Relaxed structures from a DFT study of the etch step *OH + *OH → *O + H2O(g) (H2O forming from OH and a neighbouring OH; once the site has reacted with 2 HBr) on bare monoclinic HfO2(001)

They can include metastable forms and reference structures, such as a clean host or a free molecule. Learned potentials proposed many of the starting structures, and made any amorphous part.

A slab (32 Hf and 64 O atoms), relaxed in r2SCAN+rVV10 with the first 24 atoms held:
96
Lattice="10.179 0 0 0 10.3684 0 0 0 25" pbc="T T F"
O 4.043 3.686 6
O 9.132 3.686 6
O 4.043 8.87 6
O 9.132 8.87 6
O 1.29 1.035 6.263
O 6.38 1.035 6.263
O 1.29 6.219 6.263
O 6.38 6.219 6.263
Hf 2.806 4.949 6.895
Hf 7.896 4.949 6.895
Hf 2.806 10.133 6.895
Hf 7.896 10.133 6.895
Hf 0.106 2.399 7.099
Hf 5.196 2.399 7.099
Hf 0.106 7.583 7.099
Hf 5.196 7.583 7.099
O 1.55 3.67 7.667
O 6.64 3.67 7.667
O 1.55 8.854 7.667
O 6.64 8.854 7.667
O 3.633 1.3 7.998
O 8.723 1.3 7.998
O 3.633 6.484 7.998
O 8.723 6.484 7.998
O 3.924 3.966 8.596
O 9.013 3.966 8.596
O 3.924 9.15 8.596
O 9.014 9.15 8.596
O 0.875 1.599 8.984
O 5.965 1.598 8.984
O 0.876 6.783 8.984
O 5.965 6.782 8.983
Hf 2.461 2.817 9.473
Hf 7.55 2.817 9.473
Hf 2.46 8.001 9.473
Hf 7.55 8.001 9.473
Hf 4.745 0.24 9.817
Hf 9.834 0.24 9.817
Hf 4.744 5.424 9.816
Hf 9.834 5.424 9.817
O 1.226 4.176 10.295
O 6.316 4.176 10.295
O 1.226 9.36 10.295
O 6.315 9.36 10.295
O 3.2 1.325 10.724
O 8.289 1.325 10.724
O 3.2 6.509 10.724
O 8.289 6.509 10.724
O 3.585 3.866 11.214
O 8.674 3.867 11.215
O 3.584 9.051 11.215
O 8.674 9.051 11.214
O 0.469 1.015 11.643
O 5.558 1.015 11.643
O 0.469 6.199 11.643
O 5.558 6.2 11.643
Hf 2.04 4.951 12.122
Hf 7.129 4.952 12.121
Hf 2.04 10.136 12.121
Hf 7.129 10.135 12.122
Hf 4.324 2.374 12.465
Hf 9.414 2.374 12.466
Hf 4.324 7.558 12.466
Hf 9.413 7.558 12.466
O 0.819 3.593 12.955
O 5.908 3.594 12.955
O 0.819 8.777 12.955
O 5.909 8.777 12.955
O 2.86 1.225 13.342
O 7.951 1.224 13.342
O 2.861 6.408 13.342
O 7.95 6.409 13.342
O 3.151 3.891 13.941
O 8.241 3.891 13.942
O 3.151 9.075 13.941
O 8.241 9.075 13.942
O 0.143 1.524 14.272
O 5.233 1.524 14.272
O 0.143 6.708 14.272
O 5.232 6.708 14.272
Hf 1.587 2.794 14.84
Hf 6.674 2.797 14.841
Hf 1.585 7.981 14.84
Hf 6.677 7.978 14.84
Hf 3.977 0.243 15.043
Hf 9.063 0.245 15.043
Hf 3.973 5.429 15.043
Hf 9.066 5.427 15.044
O 0.404 4.158 15.675
O 5.491 4.159 15.676
O 0.401 9.344 15.675
O 5.494 9.342 15.675
O 2.74 1.505 15.938
O 7.827 1.508 15.938
O 2.738 6.692 15.937
O 7.829 6.689 15.938

A slab (1 Br, 1 H, 32 Hf and 64 O atoms), relaxed in r2SCAN+rVV10 with the first 24 atoms held:
98
Lattice="10.179 0 0 0 10.3684 0 0 0 25" pbc="T T F"
O 4.043 3.686 6
O 9.132 3.686 6
O 4.043 8.87 6
O 9.132 8.87 6
O 1.29 1.035 6.263
O 6.38 1.035 6.263
O 1.29 6.219 6.263
O 6.38 6.219 6.263
Hf 2.806 4.949 6.895
Hf 7.896 4.949 6.895
Hf 2.806 10.133 6.895
Hf 7.896 10.133 6.895
Hf 0.106 2.399 7.099
Hf 5.196 2.399 7.099
Hf 0.106 7.583 7.099
Hf 5.196 7.583 7.099
O 1.55 3.67 7.667
O 6.64 3.67 7.667
O 1.55 8.854 7.667
O 6.64 8.854 7.667
O 3.633 1.3 7.998
O 8.723 1.3 7.998
O 3.633 6.484 7.998
O 8.723 6.484 7.998
O 3.931 3.97 8.566
O 9.017 3.963 8.601
O 3.926 9.142 8.586
O 9.014 9.159 8.597
O 0.874 1.592 8.988
O 5.965 1.595 8.974
O 0.874 6.774 9
O 5.965 6.786 8.985
Hf 2.479 2.801 9.452
Hf 7.555 2.804 9.474
Hf 2.463 7.999 9.473
Hf 7.558 7.992 9.47
Hf 4.764 0.219 9.81
Hf 9.821 0.25 9.824
Hf 4.74 5.42 9.808
Hf 9.843 5.404 9.836
O 1.208 4.123 10.326
O 6.341 4.199 10.272
O 6.325 9.335 10.307
O 1.212 9.362 10.299
O 3.21 1.302 10.706
O 8.269 1.296 10.707
O 3.179 6.492 10.73
O 8.288 6.492 10.736
O 3.608 3.855 11.113
O 8.701 3.857 11.226
O 3.563 9.024 11.187
O 8.676 9.028 11.21
O 5.592 1.01 11.599
O 0.467 1.042 11.689
O 0.445 6.164 11.69
O 5.534 6.191 11.658
Hf 2.068 4.917 12.111
Hf 7.142 4.963 12.098
Hf 2.029 10.109 12.096
Hf 7.16 10.167 12.116
Hf 4.377 2.403 12.392
Hf 9.491 2.46 12.541
Hf 4.276 7.532 12.49
Hf 9.394 7.549 12.475
O 6.001 3.53 12.864
O 0.773 8.772 12.946
O 5.774 8.914 12.968
O 0.865 3.662 13.119
O 2.858 1.257 13.296
O 8.018 1.285 13.328
O 2.784 6.368 13.365
O 7.815 6.509 13.352
O 3.339 3.824 13.713
O 8.238 3.992 13.944
O 3.099 9.058 13.86
O 8.178 9.141 13.895
O 5.256 1.533 14.216
O 5.119 6.773 14.297
O 0.171 1.651 14.429
O 0.03 6.703 14.388
Hf 1.96 2.535 14.741
Hf 6.7 2.811 14.808
Hf 6.558 8.069 14.786
Hf 4.118 0.102 14.939
Hf 1.523 8.002 14.859
Hf 9.051 0.281 15.036
Hf 3.849 5.376 15.074
Hf 8.73 5.649 15.107
O 5.536 4.224 15.563
O 0.333 9.361 15.679
O 5.498 9.361 15.794
O 2.84 1.188 15.912
O 7.744 1.444 15.92
O 2.737 6.854 15.93
O 2.38 4.109 16.028
O 7.616 6.918 16.003
H 1.803 4.433 16.732
Br 9.524 4.168 17.053

A slab (2 Br, 2 H, 32 Hf and 64 O atoms), relaxed in r2SCAN+rVV10 with the first 24 atoms held:
100
Lattice="10.179 0 0 0 10.3684 0 0 0 25" pbc="T T F"
O 4.043 3.686 6
O 9.132 3.686 6
O 4.043 8.87 6
O 9.132 8.87 6
O 1.29 1.035 6.263
O 6.38 1.035 6.263
O 1.29 6.219 6.263
O 6.38 6.219 6.263
Hf 2.806 4.949 6.895
Hf 7.896 4.949 6.895
Hf 2.806 10.133 6.895
Hf 7.896 10.133 6.895
Hf 0.106 2.399 7.099
Hf 5.196 2.399 7.099
Hf 0.106 7.583 7.099
Hf 5.196 7.583 7.099
O 1.55 3.67 7.667
O 6.64 3.67 7.667
O 1.55 8.854 7.667
O 6.64 8.854 7.667
O 3.633 1.3 7.998
O 8.723 1.3 7.998
O 3.633 6.484 7.998
O 8.723 6.484 7.998
O 3.925 3.966 8.577
O 9.025 3.964 8.57
O 9.015 9.148 8.586
O 3.924 9.153 8.596
O 0.877 1.589 8.971
O 5.959 1.588 8.984
O 0.882 6.771 8.992
O 5.968 6.775 8.988
Hf 2.474 2.797 9.463
Hf 7.575 2.784 9.453
Hf 2.465 7.998 9.476
Hf 7.556 7.992 9.468
Hf 4.742 0.235 9.829
Hf 9.836 0.235 9.811
Hf 4.747 5.411 9.815
Hf 9.851 5.398 9.821
O 1.224 4.134 10.332
O 6.316 4.144 10.291
O 1.218 9.343 10.312
O 6.297 9.334 10.315
O 3.189 1.293 10.712
O 8.265 1.259 10.682
O 3.187 6.487 10.738
O 8.277 6.472 10.733
O 8.714 3.827 11.124
O 3.62 3.857 11.143
O 3.561 9.024 11.201
O 8.649 9.002 11.18
O 0.505 1.051 11.614
O 5.571 1.037 11.669
O 0.439 6.173 11.676
O 5.535 6.174 11.666
Hf 7.166 4.923 12.063
Hf 2.093 4.958 12.122
Hf 7.144 10.136 12.089
Hf 2.046 10.151 12.1
Hf 4.413 2.489 12.47
Hf 9.56 2.484 12.48
Hf 4.285 7.53 12.491
Hf 9.35 7.518 12.476
O 0.659 8.883 12.944
O 6.008 3.607 13.001
O 5.76 8.9 12.99
O 0.933 3.632 13.073
O 2.916 1.324 13.32
O 8.031 1.288 13.279
O 7.761 6.438 13.362
O 2.709 6.492 13.376
O 8.423 3.891 13.723
O 3.305 3.978 13.763
O 8.148 9.1 13.843
O 3.05 9.108 13.858
O 0.262 1.548 14.293
O 5.081 6.745 14.335
O 10.128 6.72 14.313
O 5.267 1.661 14.393
Hf 7.039 2.565 14.687
Hf 1.976 2.604 14.789
Hf 1.412 8.031 14.772
Hf 6.534 8.051 14.833
Hf 4.084 0.144 14.945
Hf 9.201 0.149 14.933
Hf 8.645 5.552 15.08
Hf 3.643 5.608 15.225
O 7.032 4.279 15.813
O 0.33 9.312 15.768
O 5.449 9.365 15.785
O 2.73 1.118 15.908
O 7.925 1.26 15.894
O 2.382 6.828 15.979
O 7.761 7.007 15.979
O 3.08 3.811 16.168
Br 0.107 4 16.506
H 6.456 4.655 16.525
H 3.015 3.752 17.126
Br 5.01 5.873 17.481

A slab (2 Br, 32 Hf and 63 O atoms), relaxed in r2SCAN+rVV10 with the first 24 atoms held:
97
Lattice="10.179 0 0 0 10.3684 0 0 0 25" pbc="T T F"
O 4.04 3.69 6
O 9.13 3.69 6
O 4.04 8.87 6
O 9.13 8.87 6
O 1.29 1.03 6.26
O 6.38 1.03 6.26
O 1.29 6.22 6.26
O 6.38 6.22 6.26
Hf 2.81 4.95 6.89
Hf 7.9 4.95 6.89
Hf 2.81 10.13 6.89
Hf 7.9 10.13 6.89
Hf 0.11 2.4 7.1
Hf 5.2 2.4 7.1
Hf 0.11 7.58 7.1
Hf 5.2 7.58 7.1
O 1.55 3.67 7.67
O 6.64 3.67 7.67
O 1.55 8.85 7.67
O 6.64 8.85 7.67
O 3.63 1.3 8
O 8.72 1.3 8
O 3.63 6.48 8
O 8.72 6.48 8
O 3.935 3.966 8.557
O 9.017 3.963 8.596
O 3.923 9.143 8.589
O 9.018 9.153 8.587
O 0.875 1.588 8.975
O 5.963 1.593 8.972
O 0.875 6.77 8.998
O 5.965 6.777 8.99
Hf 2.483 2.794 9.446
Hf 7.562 2.795 9.472
Hf 2.462 7.998 9.481
Hf 7.561 7.988 9.464
Hf 4.756 0.225 9.81
Hf 9.829 0.242 9.814
Hf 4.745 5.406 9.811
Hf 9.838 5.407 9.837
O 1.209 4.125 10.324
O 6.326 4.168 10.294
O 6.318 9.335 10.299
O 1.213 9.352 10.309
O 3.196 1.285 10.697
O 8.273 1.278 10.697
O 3.174 6.475 10.75
O 8.276 6.487 10.737
O 3.616 3.838 11.083
O 8.701 3.854 11.206
O 3.56 9.006 11.193
O 8.664 9.016 11.185
O 5.592 1.019 11.608
O 0.493 1.065 11.65
O 0.445 6.187 11.685
O 5.514 6.162 11.676
Hf 2.089 4.931 12.082
Hf 7.141 4.946 12.11
Hf 2.058 10.144 12.095
Hf 7.142 10.143 12.085
Hf 4.4 2.449 12.419
Hf 9.549 2.478 12.512
Hf 4.268 7.512 12.515
Hf 9.37 7.549 12.478
O 5.776 8.866 12.937
O 6.025 3.547 12.961
O 0.68 8.892 12.972
O 0.881 3.685 13.077
O 2.92 1.278 13.292
O 8.008 1.314 13.301
O 2.656 6.439 13.405
O 7.804 6.479 13.354
O 3.369 3.892 13.65
O 3.067 9.099 13.841
O 8.306 3.962 13.914
O 8.162 9.122 13.852
O 5.323 1.527 14.25
O 5.048 6.748 14.332
O 0.191 1.649 14.373
O 10.177 6.746 14.391
Hf 6.979 2.534 14.711
Hf 1.967 2.667 14.766
Hf 6.503 8.047 14.785
Hf 1.475 8.073 14.823
Hf 4.077 0.156 14.943
Hf 9.186 0.172 14.961
Hf 3.487 5.517 15.15
Hf 8.736 5.639 15.13
O 0.369 9.374 15.777
O 5.441 9.355 15.761
O 7.847 1.224 15.906
O 2.86 1.286 15.917
O 2.178 4.241 15.879
O 7.633 6.95 15.985
O 2.654 7.06 16.007
Br 5.641 4.221 16.368
Br 9.349 4.058 17.021

A slab (2 Br, 32 Hf and 63 O atoms), relaxed in r2SCAN+rVV10 with the first 24 atoms held:
97
Lattice="10.179 0 0 0 10.3684 0 0 0 25" pbc="T T F"
O 4.043 3.686 6
O 9.132 3.686 6
O 4.043 8.87 6
O 9.132 8.87 6
O 1.29 1.035 6.263
O 6.38 1.035 6.263
O 1.29 6.219 6.263
O 6.38 6.219 6.263
Hf 2.806 4.949 6.895
Hf 7.896 4.949 6.895
Hf 2.806 10.133 6.895
Hf 7.896 10.133 6.895
Hf 0.106 2.399 7.099
Hf 5.196 2.399 7.099
Hf 0.106 7.583 7.099
Hf 5.196 7.583 7.099
O 1.55 3.67 7.667
O 6.64 3.67 7.667
O 1.55 8.854 7.667
O 6.64 8.854 7.667
O 3.633 1.3 7.998
O 8.723 1.3 7.998
O 3.633 6.484 7.998
O 8.723 6.484 7.998
O 3.926 3.966 8.598
O 9.022 3.969 8.559
O 9.012 9.145 8.59
O 3.929 9.154 8.588
O 0.874 1.594 8.974
O 5.965 1.589 8.977
O 0.876 6.779 8.991
O 5.965 6.773 8.999
Hf 7.571 2.796 9.447
Hf 2.471 2.797 9.472
Hf 2.472 7.989 9.464
Hf 7.552 7.999 9.481
Hf 4.74 0.243 9.815
Hf 9.845 0.226 9.811
Hf 4.749 5.41 9.837
Hf 9.834 5.409 9.811
O 6.298 4.127 10.323
O 1.236 4.17 10.294
O 1.229 9.337 10.299
O 6.303 9.354 10.309
O 3.183 1.28 10.697
O 8.286 1.287 10.697
O 3.187 6.489 10.736
O 8.263 6.477 10.749
O 8.705 3.84 11.084
O 3.611 3.855 11.207
O 3.576 9.018 11.186
O 8.65 9.007 11.194
O 0.502 1.02 11.609
O 5.582 1.066 11.651
O 0.424 6.163 11.677
O 5.534 6.188 11.685
Hf 2.051 4.947 12.11
Hf 7.179 4.933 12.083
Hf 2.053 10.144 12.085
Hf 7.147 10.145 12.095
Hf 9.488 2.449 12.418
Hf 4.458 2.48 12.512
Hf 9.357 7.514 12.515
Hf 4.281 7.55 12.478
O 0.687 8.867 12.937
O 0.936 3.548 12.962
O 5.771 8.892 12.972
O 5.97 3.686 13.076
O 2.918 1.315 13.302
O 8.009 1.278 13.292
O 7.746 6.439 13.405
O 2.714 6.481 13.354
O 8.458 3.893 13.651
O 8.157 9.1 13.841
O 3.217 3.963 13.915
O 3.073 9.124 13.852
O 0.232 1.528 14.25
O 10.137 6.749 14.333
O 5.28 1.651 14.375
O 5.088 6.747 14.392
Hf 1.888 2.536 14.711
Hf 7.056 2.668 14.766
Hf 1.414 8.047 14.785
Hf 6.564 8.075 14.824
Hf 9.167 0.156 14.943
Hf 4.095 0.174 14.961
Hf 3.647 5.639 15.131
Hf 8.576 5.518 15.15
O 0.353 9.356 15.761
O 5.458 9.377 15.777
O 2.757 1.227 15.907
O 7.95 1.287 15.917
O 7.267 4.242 15.88
O 2.543 6.949 15.985
O 7.743 7.062 16.007
Br 0.551 4.222 16.369
Br 4.259 4.06 17.023
